Relaxed surfaces of TaB (Cmcm)

Miller indices refer to the conventional cell with roughly a = 3.3 Å, b = 8.7 Å, c = 3.2 Å. A slab's termination, or an adsorbate's site, needn't be the most stable one. Unless it was free, the lattice is the bulk crystal's, which may come from another functional.

A (111) slab (14 B and 14 Ta atoms), relaxed in r2SCAN:
28
Lattice="4.5494 0 0 -1.1811 4.4863 0 0 0 28.9282" pbc="T T F"
B 2.957 4.302 7.524
Ta 1.843 0.446 7.683
B 1.877 2.927 8.006
Ta -0.408 2.246 8.143
B 0.718 3.701 9.67
Ta 3.002 4.404 9.847
Ta 1.905 1.687 10.27
B -0.365 2.399 10.478
B 3.079 3.117 11.855
Ta 0.805 3.844 12.042
Ta -0.282 1.111 12.487
B 1.991 1.825 12.677
B 0.895 2.543 14.051
Ta 3.171 3.258 14.243
Ta 2.079 0.532 14.686
B -0.194 1.248 14.877
B 3.259 1.965 16.251
Ta 0.982 2.679 16.441
Ta 3.264 4.433 16.886
B 2.171 0.673 17.074
B 1.066 1.391 18.45
Ta 3.345 2.103 18.658
Ta 1.067 3.872 19.081
B -0.018 0.089 19.259
Ta 1.108 1.544 20.786
B 3.373 0.863 20.923
Ta 3.406 3.345 21.246
B 1.112 3.975 21.404

A (111) slab with Ta2 beyond the crystal's formula (18 B and 20 Ta atoms), relaxed in r2SCAN:
38
Lattice="4.5494 0 0 2.1871 8.9726 0 0 0 24.5305" pbc="T T F"
B 2.944 4.346 7.522
Ta 1.951 0.495 7.726
Ta 5.19 4.955 7.738
B 1.883 2.986 8.04
Ta 4.15 2.354 8.159
Ta 2.939 6.719 8.158
B 5.14 7.373 8.3
B 4.111 8.139 9.637
B 5.27 3.719 9.715
Ta 6.381 8.856 9.749
Ta 2.995 4.413 9.878
Ta 1.911 1.69 10.249
Ta 5.257 6.146 10.312
B 4.199 2.426 10.49
B 2.988 6.863 10.49
B 1.908 7.605 11.824
B 3.08 3.113 11.87
Ta 4.182 8.321 12.01
Ta 5.353 3.842 12.076
Ta 4.271 1.1 12.455
Ta 3.08 5.593 12.521
B 1.994 1.829 12.66
B 5.354 6.309 12.706
B 0.876 2.516 14.041
B 4.274 7.052 14.04
Ta 2.005 7.769 14.218
Ta 3.164 3.252 14.281
Ta 2.08 0.528 14.652
B 4.354 1.223 14.816
Ta 5.43 5.058 14.782
B 3.151 5.775 14.893
B 2.121 6.542 16.231
Ta 0.924 2.587 16.371
Ta 4.323 7.196 16.373
B 3.192 1.956 16.491
Ta 3.124 4.446 16.805
Ta 6.622 8.96 16.792
B 2.131 0.596 17.009

A (111) slab with B2 beyond the crystal's formula (20 B and 18 Ta atoms), relaxed in r2SCAN:
38
Lattice="4.5494 0 0 2.1871 8.9726 0 0 0 24.5305" pbc="T T F"
B 6.283 8.882 7.555
Ta 1.801 0.537 7.76
Ta 2.956 6.842 8.139
Ta 4.109 2.304 8.163
B 1.714 3.007 8.227
B 5.21 7.648 8.229
B 5.135 4.498 8.33
B 4.107 8.2 9.682
B 5.273 3.65 9.777
Ta 3.001 4.396 9.771
Ta 6.38 8.92 9.889
Ta 5.274 6.162 10.195
Ta 1.892 1.683 10.308
B 4.158 2.385 10.5
B 3.017 6.894 10.462
B 3.088 3.129 11.84
B 1.895 7.59 11.856
Ta 5.366 3.836 12.044
Ta 4.168 8.319 12.062
Ta 4.258 1.106 12.486
Ta 3.094 5.595 12.468
B 1.987 1.813 12.691
B 5.367 6.325 12.674
B 0.917 2.557 14.031
B 4.244 7.021 14.069
Ta 3.183 3.259 14.222
Ta 1.988 7.752 14.336
Ta 5.432 4.994 14.641
Ta 2.074 0.546 14.76
B 4.351 1.292 14.754
B 3.155 5.714 14.849
B 4.489 0.444 16.201
B 3.361 1.934 16.303
B 2.052 6.266 16.301
Ta 0.966 2.638 16.367
Ta 4.306 7.072 16.391
Ta 3.274 4.404 16.771
B 5.528 5.032 16.975
